Relaxed surfaces of SrSiCuAgSe4 (I-4)

Miller indices refer to the conventional cell with roughly a = 6.8 Å, c = 8.0 Å. A slab's termination, or an adsorbate's site, needn't be the most stable one. Unless it was free, the lattice is the bulk crystal's, which may come from another functional.

A (001) slab (3 Ag, 3 Cu, 12 Se, 3 Si and 3 Sr atoms), relaxed in r2SCAN+rVV10 with the first 10 atoms held:
24
Lattice="6.8158 0 0 0 6.8158 0 0 0 27.5016" pbc="T T F"
Cu 3.408 0 11.734
Ag 0 3.408 11.734
Se 2.179 1.982 12.475
Se 4.637 4.834 12.475
Sr 0 0 13.751
Si 3.408 3.408 13.751
Se 4.834 2.179 15.026
Se 1.982 4.637 15.026
Ag 3.408 0 15.768
Cu 0 3.408 15.768
Se 1.223 1.516 8.377
Se 5.593 5.3 8.377
Cu 0 3.408 8.718
Si 0 0 9.582
Sr 3.408 3.408 9.895
Se 5.388 1.193 10.938
Se 1.428 5.623 10.938
Se 1.228 1.385 16.556
Se 5.588 5.431 16.556
Sr 3.408 3.408 17.606
Si 0 0 17.949
Ag 0 3.408 18.822
Se 5.406 1.332 19.136
Se 1.41 5.484 19.136

A (100) slab (4 Ag, 4 Cu, 16 Se, 4 Si and 4 Sr atoms), relaxed in r2SCAN+rVV10 with the first 12 atoms held:
32
Lattice="6.8158 0 0 0 8.0677 0 0 0 28.4752" pbc="T T F"
Si 3.408 0 12.534
Ag 0 2.017 12.534
Sr 3.408 4.034 12.534
Cu 0 6.051 12.534
Se 4.834 6.792 13.763
Se 2.179 1.275 13.959
Se 1.229 5.309 14.516
Se 5.39 2.759 14.712
Sr 0 0 15.942
Cu 3.408 2.017 15.942
Si 0 4.034 15.942
Ag 3.408 6.051 15.942
Se 1.137 5.527 7.633
Se 5.455 2.643 7.77
Si 6.815 4.058 8.916
Ag 3.222 5.276 9.179
Sr 6.808 8.056 9.249
Cu 3.688 2.6 9.329
Se 1.491 2.754 10.172
Se 5.547 5.273 10.442
Se 4.683 1.285 11.153
Se 1.987 6.778 11.312
Se 1.421 2.744 17.163
Se 5.541 5.318 17.322
Se 4.677 1.239 18.033
Se 1.917 6.788 18.303
Cu 6.535 6.634 19.146
Sr 3.416 4.022 19.226
Ag 0.186 1.242 19.296
Si 3.409 0.024 19.56
Se 4.769 6.676 20.706
Se 2.271 1.493 20.843

A (001) slab (3 Ag, 3 Cu, 12 Se, 3 Si and 3 Sr atoms), relaxed in r2SCAN+rVV10 with the first 8 atoms held:
24
Lattice="6.8158 0 0 0 6.8158 0 0 0 26.76" pbc="T T F"
Ag 3.408 0 11.734
Cu 0 3.408 11.734
Se 1.229 1.426 12.475
Se 5.587 5.39 12.475
Si 0 0 13.751
Sr 3.408 3.408 13.751
Se 5.39 1.229 15.026
Se 1.426 5.587 15.026
Se 2.171 1.886 8.199
Se 4.645 4.929 8.199
Cu 3.408 0 8.953
Ag 0 3.408 9.04
Si 3.408 3.408 9.406
Sr 0 0 9.983
Se 4.824 2.201 10.761
Se 1.992 4.615 10.761
Cu 3.408 0 15.787
Se 2.155 2.031 16.363
Se 4.661 4.785 16.363
Sr 0 0 17.547
Si 3.408 3.408 17.722
Ag 0 3.408 18.841
Se 4.753 2.055 18.979
Se 2.063 4.761 18.979

A (101) slab (6 Ag, 6 Cu, 24 Se, 6 Si and 6 Sr atoms), relaxed in r2SCAN+rVV10 with the first 22 atoms held:
48
Lattice="6.8158 0 0 0 10.5614 0 0 0 31.0195" pbc="T T F"
Se 5.587 3.136 12.215
Se 2.179 8.416 12.215
Sr 3.408 0.882 12.907
Sr 0 6.163 12.907
Se 1.982 3.783 13.748
Se 5.39 9.063 13.748
Cu 0 2.423 14.208
Cu 3.408 7.704 14.208
Se 1.229 0.577 15.244
Se 4.637 5.858 15.244
Si 3.408 3.964 15.51
Si 0 9.244 15.51
Se 4.834 2.196 15.626
Se 1.426 7.477 15.626
Ag 3.408 0.224 16.811
Ag 0 5.504 16.811
Se 2.179 4.018 17.422
Se 5.587 9.298 17.422
Sr 0 1.764 18.113
Sr 3.408 7.045 18.113
Se 5.39 4.665 18.954
Se 1.982 9.945 18.954
Sr 0.018 0.207 8.3
Se 5.501 3.036 8.436
Se 1.931 8.403 8.426
Cu 0.197 7.276 9.542
Cu 3.706 2.097 9.611
Se 1.266 5.14 10.108
Se 4.866 6.712 10.235
Si 3.346 8.405 10.226
Se 4.584 10.347 10.158
Si 0.016 3.27 10.278
Se 1.572 1.558 10.411
Ag 3.5 4.431 11.264
Ag 6.682 9.341 11.404
Cu 0.016 8.598 19.503
Cu 3.28 3.753 19.576
Se 4.786 1.31 20.421
Se 1.261 6.683 20.556
Se 1.336 3.007 20.752
Si 6.776 4.842 20.804
Si 3.423 10.054 20.764
Se 4.861 8.301 20.873
Ag 0.062 0.011 21.397
Ag 3.596 5.924 21.422
Sr 3.484 2.558 22.73
Se 5.558 4.809 22.726
Se 2.282 10.262 22.713

A (211) slab (4 Ag, 4 Cu, 16 Se, 4 Si and 4 Sr atoms), relaxed in r2SCAN+rVV10 with the first 13 atoms held:
32
Lattice="6.2849 0 0 1.4823 10.4569 0 0 0 26.3207" pbc="T T F"
Cu 3.142 5.553 11.492
Se 7.21 6.587 11.555
Se 5.799 10.281 11.909
Se 4.408 3.51 11.954
Sr 2.589 9.409 12.205
Ag 0.553 2.808 12.918
Se 4.027 6.801 13.403
Si 6.285 6.664 13.631
Cu 4.249 0.063 14.344
Se 2.032 1.097 14.406
Se 6.906 4.791 14.76
Se 6.997 8.476 14.805
Sr 3.696 3.919 15.056
Se 6.395 7.109 7.7
Si 2.116 7.199 8.527
Se 4.531 1.659 8.612
Se 3.096 5.289 8.985
Se 3.116 9.124 8.981
Cu 0.159 0.451 9.183
Ag 5.873 9.156 9.323
Sr 6.207 4.433 9.522
Se 1.463 1.892 10.618
Si 3.735 1.704 10.74
Ag 3.351 7.512 15.94
Se 5.127 1.272 16.38
Si 1.138 1.113 16.547
Cu 6.469 4.65 17.134
Sr 6.126 8.792 17.616
Se 3.076 9.621 17.669
Se 1.74 2.939 17.803
Se 4.686 6.011 17.777
Ag 4.36 3.356 18.003
